Relaxed structures from a DFT study of an ordered monolayer of the carboxylic acid C13H26O2 (R-COOH → RCOO* + ½ H2, R = dodecyl) on bare Ru(0001)

They can include metastable forms, forms that only their symmetry keeps from distorting, and reference structures, such as a clean host or a free molecule. Many lattices were held, and may come from another functional. Learned potentials proposed many of the starting structures, and made any amorphous part.

A slab (13 C, 25 H, 2 O and 12 Ru atoms), relaxed in rev-vdW-DF2 with the first 6 atoms held:
52
Lattice="-4.0455 -2.3357 0 0 -4.6713 0 0 0 42" pbc="T T F"
Ru -2.697 -3.114 1
Ru 0 -3.114 1
Ru -1.349 -0.779 1
Ru -1.349 -3.893 3.126
Ru -2.697 -1.557 3.126
Ru 0 -1.557 3.126
Ru -4.043 -5.449 5.272
Ru -2.693 -3.114 5.276
Ru -1.344 -0.781 5.272
Ru -4.044 -3.894 7.296
Ru -1.353 -3.89 7.345
Ru -2.694 -1.564 7.345
O -1.573 -3.775 9.435
O -2.708 -1.81 9.433
C -2.296 -2.882 9.995
C -2.753 -3.141 11.411
H -2.847 -4.234 11.525
H -3.757 -2.694 11.511
H -0.823 -3.027 12.407
H -1.715 -1.494 12.377
C -1.833 -2.586 12.506
C -2.412 -2.895 13.886
H -2.55 -3.991 13.979
H -3.431 -2.462 13.952
H -0.563 -2.832 15.019
H -1.445 -1.299 14.992
C -1.581 -2.396 15.066
C -2.227 -2.745 16.407
H -3.246 -2.309 16.442
H -2.372 -3.843 16.464
H -0.421 -2.715 17.604
C -1.439 -2.279 17.63
H -1.298 -1.18 17.585
C -2.122 -2.653 18.945
H -2.266 -3.752 18.98
H -3.142 -2.218 18.963
H -0.342 -2.639 20.18
C -1.362 -2.205 20.192
H -1.221 -1.106 20.165
H -2.212 -3.695 21.51
C -2.067 -2.596 21.491
H -3.086 -2.16 21.498
H -0.3 -2.59 22.744
H -1.187 -1.062 22.74
C -1.322 -2.162 22.752
H -2.172 -3.669 24.048
C -2.034 -2.571 24.042
H -3.054 -2.141 24.045
H -0.281 -2.583 25.342
C -1.289 -2.137 25.304
H -1.166 -1.041 25.336
H -1.825 -2.441 26.217

A slab (13 C, 25 H, 2 O and 12 Ru atoms), relaxed in rev-vdW-DF2 with the first 6 atoms held:
52
Lattice="-4.0455 -2.3357 0 0 -4.6713 0 0 0 42" pbc="T T F"
Ru -2.697 -3.114 1
Ru 0 -3.114 1
Ru -1.349 -0.779 1
Ru -1.349 -3.893 3.126
Ru -2.697 -1.557 3.126
Ru 0 -1.557 3.126
Ru -4.044 -5.452 5.273
Ru -2.693 -3.115 5.274
Ru -1.347 -0.778 5.278
Ru -1.347 -3.903 7.299
Ru -0.01 -1.559 7.342
Ru -2.687 -1.561 7.352
O -0.205 -1.613 9.42
O -2.475 -1.64 9.454
C -1.332 -1.777 10.005
H -1.187 -3.362 11.354
C -1.261 -2.258 11.434
H -3.368 -2.223 11.9
H -0.298 -1.926 11.853
C -2.42 -1.883 12.348
H -2.487 -5.453 12.423
H -2.164 -3.59 13.647
C -2.219 -2.486 13.737
H -1.229 -2.173 14.122
H -0.226 -0.156 14.444
H -3.371 -5.693 14.843
C -3.28 -2.124 14.773
H -2.854 -3.797 16.075
C -2.935 -2.694 16.148
H -1.923 -2.343 16.43
H -0.87 -5.065 17.043
H -4.017 -5.903 17.319
C -3.906 -2.333 17.27
H -3.311 -3.955 18.575
C -3.43 -2.854 18.626
H -2.415 -2.455 18.824
H -1.302 -5.274 19.634
C -0.297 -4.838 19.8
H -0.445 -3.741 19.838
H -3.629 -4.085 21.092
C -3.787 -2.989 21.14
H -2.782 -2.549 21.296
H -1.64 -5.42 22.175
C -0.63 -4.997 22.339
H -0.771 -3.9 22.405
H -4.007 -4.288 23.588
C -0.068 -0.853 23.661
H -3.089 -2.798 23.801
H -1.966 -5.493 24.747
C -0.92 -5.166 24.878
H -0.935 -4.076 25.046
H -0.531 -0.969 25.793

A slab (13 C, 25 H, 2 O and 12 Ru atoms), relaxed in rev-vdW-DF2 with the first 6 atoms held:
52
Lattice="-4.0455 -2.3357 0 0 -4.6713 0 0 0 42" pbc="T T F"
Ru -2.697 -3.114 1
Ru 0 -3.114 1
Ru -1.349 -0.779 1
Ru -1.349 -3.893 3.126
Ru -2.697 -1.557 3.126
Ru 0 -1.557 3.126
Ru -4.042 -5.453 5.275
Ru -2.693 -3.118 5.279
Ru -1.348 -0.78 5.275
Ru -4.037 -3.893 7.343
Ru -2.694 -1.558 7.298
Ru -1.353 -3.89 7.356
O -3.842 -3.757 9.418
O -1.574 -3.758 9.463
C -2.717 -3.558 9.997
H -2.253 -1.969 11.284
C -2.779 -2.939 11.374
H -3.839 -2.73 11.573
H -1.091 -3.848 12.386
C -2.177 -3.733 12.536
H -2.612 -4.749 12.561
H -1.983 -2.02 13.838
C -2.449 -3.024 13.865
H -3.539 -2.853 13.956
H -2.389 -4.79 15.116
H -0.862 -3.892 15.057
C -1.961 -3.769 15.107
C -2.33 -3.051 16.406
H -3.427 -2.905 16.437
H -1.885 -2.037 16.396
H -2.321 -4.795 17.687
H -0.787 -3.912 17.654
C -1.885 -3.778 17.675
H -1.837 -2.031 18.948
C -2.28 -3.045 18.958
H -3.377 -2.902 18.97
H -2.293 -4.781 20.247
H -0.755 -3.905 20.229
C -1.853 -3.766 20.237
C -2.257 -3.03 21.515
H -3.356 -2.9 21.527
H -1.826 -2.011 21.498
H -2.262 -4.751 22.826
H -0.724 -3.877 22.784
C -1.822 -3.736 22.8
H -1.784 -1.964 24.03
C -2.215 -2.981 24.07
H -3.312 -2.85 24.085
H -2.203 -4.678 25.446
H -0.669 -3.778 25.39
C -1.766 -3.67 25.358
H -2.068 -3.098 26.249

A slab (26 C, 50 H, 4 O and 28 Ru atoms), relaxed in rev-vdW-DF2 with the first 14 atoms held:
108
Lattice="-9.4395 2.3357 0 0 -4.6713 0 0 0 42" pbc="T T F"
Ru -5.394 -3.114 1
Ru -2.697 -3.114 1
Ru 0 -3.114 1
Ru -6.742 -0.779 1
Ru -4.045 -0.779 1
Ru -1.349 -0.779 1
Ru -8.091 1.557 1
Ru -1.349 -3.893 3.126
Ru -8.091 -1.557 3.126
Ru -5.394 -1.557 3.126
Ru -2.697 -1.557 3.126
Ru 0 -1.557 3.126
Ru -6.742 0.779 3.126
Ru -4.045 0.779 3.126
Ru -5.388 -3.117 5.267
Ru -2.696 -3.117 5.288
Ru -0.001 -3.112 5.271
Ru -6.739 -0.788 5.255
Ru -4.04 -0.777 5.271
Ru -1.344 -0.783 5.289
Ru -8.093 1.552 5.269
Ru -8.037 -1.569 7.298
Ru -5.441 -1.567 7.3
Ru -6.739 0.774 7.312
Ru -1.313 -3.884 7.355
Ru -2.724 -1.544 7.354
Ru -9.41 0.761 7.357
Ru -4.07 0.766 7.354
O -1.056 -3.794 9.433
O -2.959 -1.419 9.42
O -9.292 0.465 9.435
O -4.161 0.506 9.44
C -0.26 -2.958 9.979
C -3.714 -0.556 9.989
H -8.156 -1.597 10.946
H -4.695 -1.899 11.226
C -9.039 -1.011 11.283
H -5.9 0.409 11.333
C -4.195 -0.922 11.372
H -0.923 -0.326 11.706
H -8.646 -0.099 11.759
H -3.313 -1.138 11.999
C -5.148 0.051 12.06
C -0.427 -4.179 12.258
H -2.239 -3.005 12.338
H -4.594 0.942 12.403
H -6.439 -1.474 12.877
C -1.448 -3.346 13.032
H -9.175 -2.317 12.979
C -5.844 -0.617 13.247
H -0.951 -2.431 13.409
H -7.485 0.789 13.392
H -5.081 -1.052 13.922
H -2.641 -0.292 13.858
C -6.746 0.308 14.061
C -2.07 -4.086 14.215
H -3.773 -2.772 14.441
H -6.144 1.133 14.487
H -8.074 -1.254 14.751
H -1.259 0.178 14.85
C -2.976 -3.206 15.074
C -7.474 -0.43 15.184
H -9.149 0.925 15.394
H -2.392 -2.348 15.459
H -6.725 -0.917 15.839
H -4.219 -0.123 15.86
C -8.381 0.454 16.038
C -3.618 0.722 16.245
H -5.274 -2.581 16.494
H -7.789 1.286 16.465
H -0.225 -3.478 16.734
H -2.823 0.269 16.868
C -4.499 -3.061 17.122
C -9.067 -0.317 17.165
H -1.309 -1.317 17.433
H -3.89 -2.235 17.536
H -8.293 -0.8 17.793
H -5.785 0.028 17.846
C -0.525 -1.793 18.054
C -5.177 0.854 18.263
H -6.847 -2.469 18.512
H -9.371 1.372 18.484
H -1.785 -3.41 18.747
H -4.403 0.372 18.891
C -6.061 -2.933 19.14
C -1.186 -2.586 19.181
H -5.459 -2.095 19.54
H -2.861 -1.256 19.493
H -0.399 -3.075 19.788
H -7.299 0.132 19.893
C -2.072 -1.745 20.097
C -6.72 0.986 20.295
H -8.408 -2.356 20.5
H -1.474 -0.924 20.537
H -3.322 -3.372 20.771
H -5.935 0.545 20.94
C -7.637 1.86 21.15
C -2.726 -2.555 21.216
H -7.054 -1.969 21.564
H -4.42 -1.226 21.561
H -1.936 -3.048 21.814
H -8.913 0.255 21.897
C -3.612 -1.712 22.132
C -8.312 1.094 22.285
H -3.029 -0.917 22.624
H -4.081 -2.322 22.919
H -8.981 1.742 22.872
H -7.564 0.673 22.977

A slab (26 C, 50 H, 4 O and 28 Ru atoms), relaxed in rev-vdW-DF2 with the first 14 atoms held:
108
Lattice="-5.394 -4.6713 0 1.3485 -7.007 0 0 0 42" pbc="T T F"
Ru -4.045 -10.121 1
Ru -2.697 -7.786 1
Ru 0 -7.786 1
Ru -4.045 -5.45 1
Ru -1.348 -5.45 1
Ru -2.697 -3.114 1
Ru 0 -3.114 1
Ru -4.045 -8.564 3.126
Ru -1.348 -8.564 3.126
Ru -2.697 -6.228 3.126
Ru 0 -6.228 3.126
Ru -4.045 -3.893 3.126
Ru -1.348 -3.893 3.126
Ru 0 -1.557 3.126
Ru -4.038 -10.113 5.271
Ru -2.693 -7.786 5.269
Ru 0.003 -7.793 5.269
Ru -4.043 -5.447 5.275
Ru -1.341 -5.441 5.282
Ru -2.698 -3.127 5.276
Ru -0.004 -3.124 5.279
Ru -1.353 -8.569 7.327
Ru 0.005 -6.267 7.332
Ru -2.735 -6.197 7.309
Ru -4.048 -3.933 7.32
Ru 0.039 -1.542 7.299
Ru -4.046 -8.545 7.361
Ru -1.345 -3.896 7.403
O -4.169 -8.537 9.447
O -1.278 -8.448 9.39
O -0.143 -6.487 9.387
O -1.038 -3.799 9.526
C -0.637 -7.514 9.968
C 0.113 -3.862 10.078
H -5.007 -5.848 11.107
H -3.943 -11.128 11.233
C -0.341 -7.643 11.431
C 0.182 -3.929 11.604
H -3.115 -9.1 11.743
C -0.193 -0.419 11.667
H -0.678 -8.633 11.773
H -3.448 -7.385 11.865
H -0.206 -4.924 11.888
H -0.924 -6.885 11.985
H -0.551 -3.21 12.007
C -3.813 -8.374 12.196
H -3.126 -5.522 12.886
H -3.539 -3.813 12.985
C -5.24 -5.132 13.143
C -3.778 -4.803 13.417
H -0.094 -1.452 13.566
C -3.739 -8.461 13.733
H 0.858 -6.751 13.688
H -1.615 -8.869 13.826
H -2.022 -7.161 13.917
H -4.055 -9.466 14.066
H -4.464 -7.76 14.187
C -2.333 -8.159 14.276
H -1.34 -5.191 14.739
H -1.762 -3.482 14.819
C -3.466 -4.812 14.905
C -2.019 -4.473 15.239
H -3.717 -5.804 15.325
H -4.138 -4.1 15.421
C -2.161 -8.196 15.801
H -0.445 -6.874 15.83
H -1.377 -1.573 15.755
H -2.443 -9.192 16.189
C -0.724 -7.865 16.234
H -2.862 -7.484 16.277
H 0.362 -4.871 16.651
C -1.764 -4.48 16.742
H -0.051 -3.16 16.724
C -0.328 -4.151 17.132
H -2.037 -5.471 17.151
H -2.451 -3.763 17.229
H -5.091 -5.92 17.637
C -0.48 -7.87 17.747
H 1.236 -6.547 17.713
C -0.38 -0.53 18.129
H -1.163 -7.15 18.235
H -2.098 -1.852 18.162
H -3.384 -9.222 18.595
C -0.117 -4.163 18.644
H -3.8 -7.513 18.672
H -0.401 -5.155 19.042
C -4.083 -8.506 19.069
H -0.816 -3.447 19.114
H -3.374 -5.586 19.511
H -3.788 -3.879 19.583
C -0.11 -0.531 19.638
C -4.054 -4.866 20.004
H 0.56 -6.819 20.134
H -0.372 -1.52 20.057
H -1.74 -8.916 20.552
C -3.882 -8.526 20.584
H -2.156 -7.199 20.64
H -4.169 -9.518 20.975
C -2.449 -8.199 20.994
H -4.581 -7.811 21.053
H -1.63 -5.262 21.412
C -3.779 -4.865 21.511
H -2.039 -3.539 21.512
H -4.05 -5.85 21.931
C -2.327 -4.541 21.868
H -4.45 -4.137 22.004
H -2.315 -8.223 22.087
H -2.165 -4.566 22.957

A slab (26 C, 50 H, 4 O and 28 Ru atoms), relaxed in rev-vdW-DF2 with the first 14 atoms held:
108
Lattice="-9.4395 2.3357 0 0 -4.6713 0 0 0 42" pbc="T T F"
Ru -5.394 -3.114 1
Ru -2.697 -3.114 1
Ru 0 -3.114 1
Ru -6.742 -0.779 1
Ru -4.045 -0.779 1
Ru -1.349 -0.779 1
Ru -8.091 1.557 1
Ru -1.349 -3.893 3.126
Ru -8.091 -1.557 3.126
Ru -5.394 -1.557 3.126
Ru -2.697 -1.557 3.126
Ru 0 -1.557 3.126
Ru -6.742 0.779 3.126
Ru -4.045 0.779 3.126
Ru -5.395 -3.119 5.285
Ru -2.7 -3.129 5.27
Ru 0 -3.112 5.262
Ru -6.739 -0.78 5.282
Ru -4.05 -0.783 5.282
Ru -1.342 -0.788 5.265
Ru -8.087 1.547 5.281
Ru -1.313 -3.895 7.292
Ru -5.383 -1.565 7.312
Ru -2.684 -1.569 7.348
Ru -0.021 -1.569 7.309
Ru -8.104 -1.572 7.351
Ru -6.749 0.79 7.384
Ru -4.03 0.751 7.36
O -8.067 -1.701 9.43
O -2.657 -1.382 9.438
O -3.842 0.554 9.441
O -6.759 1.118 9.506
C -7.318 -2.541 10.045
C -3.098 -0.323 10.002
H -2.068 -3.741 11.293
H -1.015 -1.44 11.411
C -2.64 -0.011 11.403
H -5.023 -2.795 11.489
C -7.109 -2.234 11.515
H -7.065 -1.132 11.577
H -8.032 -2.528 12.049
H -3.527 0.251 12.003
C -1.784 -1.058 12.108
C -5.883 -2.86 12.178
H -6.06 0.734 12.346
H -2.407 -1.923 12.395
H -0.503 -4.265 13.033
H -5.129 -1.165 13.289
C -1.123 -0.457 13.346
C -5.552 -2.165 13.507
H -8.936 0.449 13.499
H -3.723 -3.291 13.794
H -1.901 -0.034 14.01
H -6.485 -1.978 14.075
C -0.264 -1.426 14.155
C -4.582 -2.943 14.398
H -0.889 -2.261 14.525
H -5.083 0.813 14.769
H -8.413 -2.224 14.952
H -3.447 -1.287 15.201
C -9.022 1.604 15.332
H -7.385 0.202 15.549
C -4.041 -2.139 15.583
H -2.399 -3.501 15.944
H -0.357 -0.267 15.975
H -4.882 -1.691 16.148
C -8.147 0.692 16.188
C -3.181 -2.978 16.53
H -8.765 -0.126 16.608
H -6.806 -2.438 16.891
H -3.803 0.895 16.98
H -1.859 -1.395 17.181
C -7.453 1.446 17.322
C -2.507 -2.168 17.637
H -5.88 -0.006 17.65
H -8.216 1.982 17.921
H -0.93 -3.603 18.012
H -3.275 -1.615 18.213
C -6.627 0.556 18.247
C -1.679 -3.027 18.593
H -7.283 -0.209 18.706
H -5.235 -2.586 18.883
H -2.333 -3.782 19.07
H -0.29 -1.48 19.194
C -5.911 1.341 19.345
C -0.962 -2.218 19.673
H -4.369 -0.123 19.745
H -6.658 -2.741 19.915
H -8.858 -1.344 20.086
H -1.706 -1.623 20.238
C -5.12 0.462 20.312
C -0.161 -3.079 20.65
H -5.797 -0.283 20.77
H -3.738 -2.675 20.952
H -0.835 -3.811 21.134
H -8.2 0.795 21.236
C -4.416 -3.417 21.414
C -8.878 0.07 21.724
H -2.873 -0.226 21.848
H -5.168 -2.83 21.975
H -7.342 -1.413 22.177
H -0.18 -1.659 22.278
C -3.632 0.369 22.383
C -8.09 -0.797 22.705
H -4.3 -0.339 22.901
H -3.112 -3.706 23.149
H -8.756 -1.486 23.25
H -7.555 -0.186 23.449

A slab (13 C, 25 H, 2 O and 16 Ru atoms), relaxed in rev-vdW-DF2 with the first 8 atoms held:
56
Lattice="-5.394 0 0 0 -4.6713 0 0 0 42" pbc="T T F"
Ru -2.697 -3.114 1
Ru 0 -3.114 1
Ru -4.045 -0.779 1
Ru -1.349 -0.779 1
Ru -4.045 -3.893 3.126
Ru -1.349 -3.893 3.126
Ru -2.697 -1.557 3.126
Ru 0 -1.557 3.126
Ru -2.696 -3.125 5.263
Ru 0 -3.126 5.269
Ru -4.049 -0.796 5.269
Ru -1.347 -0.783 5.265
Ru -1.378 -3.908 7.304
Ru -2.667 -1.565 7.302
Ru -4.04 -3.899 7.355
Ru -0.008 -1.587 7.363
O -4.14 -3.717 9.438
O -5.373 -1.808 9.463
C -4.79 -2.792 10.037
H -1.137 -4.372 11.163
C -4.938 -2.937 11.53
H -1.702 -2.799 11.755
H -4.13 -3.594 11.884
C -0.911 -3.56 11.881
H -4.832 -1.95 12.012
H -2.681 -0.661 12.959
C -0.919 -4.128 13.302
H -0.171 -0.271 13.362
C -2.281 -4.661 13.745
H -2.996 -3.82 13.825
H -0.575 -3.355 14.018
H -4.066 -1.854 14.735
H -1.553 -1.606 14.985
C -2.241 -0.744 15.074
C -3.614 -1.234 15.534
H -4.29 -0.365 15.66
H -1.803 -0.091 15.855
H -0.046 -3.09 16.512
H -2.919 -2.924 16.693
C -3.573 -2.041 16.831
C -4.952 -2.496 17.31
H -0.205 -1.61 17.465
H -3.093 -1.435 17.625
H -1.382 -4.367 18.302
H -4.264 -4.212 18.436
C -4.904 -3.322 18.595
C -0.886 -3.765 19.09
H -1.53 -2.875 19.235
H -4.404 -2.733 19.388
H -2.746 -0.926 20.103
H -0.204 -0.793 20.239
C -0.841 -4.572 20.388
C -2.228 -0.325 20.87
H -2.862 -4.119 21.079
H -0.343 -3.971 21.172
H -2.174 -0.929 21.789

A slab (13 C, 25 H, 2 O and 16 Ru atoms), relaxed in rev-vdW-DF2 with the first 8 atoms held:
56
Lattice="2.697 4.6713 0 -2.697 4.6713 0 0 0 42" pbc="T T F"
Ru 0 1.557 1
Ru -1.348 3.893 1
Ru 1.348 3.893 1
Ru 0 6.228 1
Ru 0 3.114 3.126
Ru -1.349 5.45 3.126
Ru 1.348 5.45 3.126
Ru 0 7.786 3.126
Ru 0.007 1.553 5.269
Ru -1.349 3.893 5.283
Ru 1.354 3.889 5.266
Ru 0.001 6.227 5.282
Ru -0.001 3.112 7.306
Ru 1.374 5.437 7.294
Ru -1.33 5.452 7.371
Ru 0.003 7.772 7.363
O 0.089 7.493 9.447
O -0.993 5.499 9.459
C -0.245 6.389 9.998
H -0.579 2.595 11.026
H 0.825 5.059 11.216
C 0.361 6.056 11.344
C -1.301 2.392 11.838
H -1.791 3.362 12.049
H -0.454 5.909 12.076
H -0.037 0.945 12.825
H 1.152 3.198 12.813
C -0.557 1.892 13.076
C 0.453 2.901 13.62
H -0.078 3.83 13.912
H 1.417 6.304 13.874
H -0.912 6.123 14.52
H 0.251 8.37 14.574
C 1.249 2.376 14.815
C -0.445 8.056 15.376
H 0.549 2.07 15.616
H 1.715 4.304 15.684
H -0.649 4.175 16.349
H 0.893 6.598 16.252
C 0.352 7.515 16.562
C -1.35 3.848 17.142
H -0.348 7.193 17.357
H -1.894 4.761 17.456
H -0.01 2.389 18.012
H 1.139 4.631 18.145
C -0.559 3.298 18.328
C 0.426 4.301 18.927
H -1.264 2.964 19.114
H -0.122 5.213 19.237
H -0.943 7.515 19.811
H 0.209 0.437 19.969
C 1.203 3.751 20.124
C 2.177 4.766 20.721
H 0.488 3.418 20.898
H 1.641 5.657 21.089
H 0.043 9.013 21.568

A slab (13 C, 25 H, 2 O and 16 Ru atoms), relaxed in rev-vdW-DF2 with the first 8 atoms held:
56
Lattice="-5.394 0 0 0 -4.6713 0 0 0 42" pbc="T T F"
Ru -2.697 -3.114 1
Ru 0 -3.114 1
Ru -4.045 -0.779 1
Ru -1.349 -0.779 1
Ru -4.045 -3.893 3.126
Ru -1.349 -3.893 3.126
Ru -2.697 -1.557 3.126
Ru 0 -1.557 3.126
Ru -2.699 -3.125 5.263
Ru 0 -3.126 5.268
Ru -4.048 -0.782 5.264
Ru -1.346 -0.796 5.269
Ru -4.016 -3.909 7.303
Ru -2.728 -1.563 7.302
Ru -1.356 -3.9 7.356
Ru -5.386 -1.587 7.362
O -1.247 -3.721 9.439
O -0.015 -1.813 9.459
C -0.586 -2.803 10.036
H -4.513 -0.009 11.137
C -0.401 -2.969 11.522
H -3.633 -3.199 11.553
C -4.526 -3.8 11.807
H -1.281 -3.502 11.914
H -0.335 -1.98 12.006
H -3.1 -1.222 12.912
C -4.477 -4.257 13.265
H -2.333 -4.415 13.507
H -5.371 -0.205 13.473
C -3.226 -0.385 13.628
H -4.558 -3.38 13.936
H -1.786 -2.487 14.736
C -3.258 -0.931 15.056
H -4.127 -1.606 15.17
H -1.123 -0.98 15.382
C -1.984 -1.671 15.459
H -3.432 -0.095 15.762
H -0.493 -3.734 16.574
H -2.879 -2.965 16.943
C -2.04 -2.248 16.872
C -0.746 -2.937 17.302
H -5.308 -2.208 17.256
H -2.275 -1.437 17.589
H -4.624 -0.313 18.439
H -1.632 -4.28 18.747
C -0.815 -3.535 18.706
H -4.089 -3.441 19.115
C -4.904 -4.188 19.157
H -1.092 -2.742 19.427
H -3.347 -1.54 20.307
H -0.388 -0.859 20.605
C -4.972 -0.109 20.565
H -2.847 -4.671 21.039
C -3.656 -0.746 21.007
H -5.257 -3.985 21.278
H -3.736 -1.196 22.008
